Relaxed point defects in W2RuN (P63/mmc)

Each is one defect in a periodic cell, named by the atoms that it adds and removes. Nearby atoms may have rearranged, and its site needn't be the most stable one. Unless it was free, the lattice is the bulk crystal's, which may come from another functional.

O in place of one N atom (N23ORu24W48), relaxed in r2SCAN:
96
Lattice="-8.419 -4.8607 0 8.419 -4.8607 0 0 0 14.683" pbc="T T T"
Ru -4.21 -7.285 0.002
Ru 4.21 -7.285 0.002
Ru -5.616 -4.859 0.002
Ru -2.812 -4.864 0.002
Ru 0 -4.864 0.002
Ru 2.812 -4.864 0.002
Ru 5.616 -4.859 0.002
Ru -1.398 -2.434 0.002
Ru 1.398 -2.434 0.002
W -2.79 -6.491 2.22
W 2.79 -6.491 2.22
W 0 -6.435 2.174
W -6.976 -4.073 2.174
W -4.206 -4.052 2.219
W 4.206 -4.052 2.219
W 6.976 -4.073 2.174
W -1.404 -4.047 2.219
W 1.404 -4.047 2.219
W -2.809 -1.623 2.219
W 0 -1.601 2.22
W 2.809 -1.623 2.219
N -2.785 -8.111 3.671
O 0 -8.101 3.671
N 2.785 -8.111 3.671
N -4.202 -5.675 3.671
N -1.384 -5.684 3.671
N 1.384 -5.684 3.671
N 4.202 -5.675 3.671
N -7.018 -5.648 3.671
N 7.018 -5.648 3.671
N -2.806 -3.24 3.671
N 0 -3.231 3.671
N 2.806 -3.24 3.671
W -2.79 -6.491 5.122
W 2.79 -6.491 5.122
W -4.206 -4.052 5.122
W 4.206 -4.052 5.122
W -1.404 -4.047 5.122
W 1.404 -4.047 5.122
W -2.809 -1.623 5.122
W 0 -1.601 5.122
W 2.809 -1.623 5.122
W 0 -6.435 5.168
W -6.976 -4.073 5.168
W 6.976 -4.073 5.168
Ru -4.21 -7.285 7.339
Ru 4.21 -7.285 7.339
Ru -5.616 -4.859 7.34
Ru -2.812 -4.864 7.339
Ru 0 -4.864 7.34
Ru 2.812 -4.864 7.339
Ru 5.616 -4.859 7.34
Ru -1.398 -2.434 7.339
Ru 1.398 -2.434 7.339
Ru -1.407 -7.289 7.358
Ru 1.407 -7.289 7.358
Ru 0 -0.004 7.358
W 0 -8.101 9.567
W -7.012 -5.672 9.561
W -4.201 -5.676 9.561
W -1.402 -5.667 9.561
W 1.402 -5.667 9.561
W 4.201 -5.676 9.561
W 7.012 -5.672 9.561
W -5.61 -3.244 9.561
W -2.806 -3.24 9.555
W 0 -3.23 9.561
W 2.806 -3.24 9.555
W 5.61 -3.244 9.561
N -2.803 -6.483 11.012
N 0 -6.479 11.012
N 2.803 -6.483 11.012
N -7.014 -4.052 11.012
N -4.207 -4.052 11.012
N 4.207 -4.052 11.012
N 7.014 -4.052 11.012
N -1.403 -4.047 11.012
N 1.403 -4.047 11.012
N -2.809 -1.622 11.012
N 0 -1.617 11.012
N 2.809 -1.622 11.012
W 0 -8.101 12.458
W -7.012 -5.672 12.463
W -4.201 -5.676 12.463
W -1.402 -5.667 12.463
W 1.402 -5.667 12.463
W 4.201 -5.676 12.463
W 7.012 -5.672 12.463
W -5.61 -3.244 12.463
W -2.806 -3.24 12.469
W 0 -3.23 12.463
W 2.806 -3.24 12.469
W 5.61 -3.244 12.463
Ru -1.407 -7.289 14.667
Ru 1.407 -7.289 14.667
Ru 0 -0.004 14.667
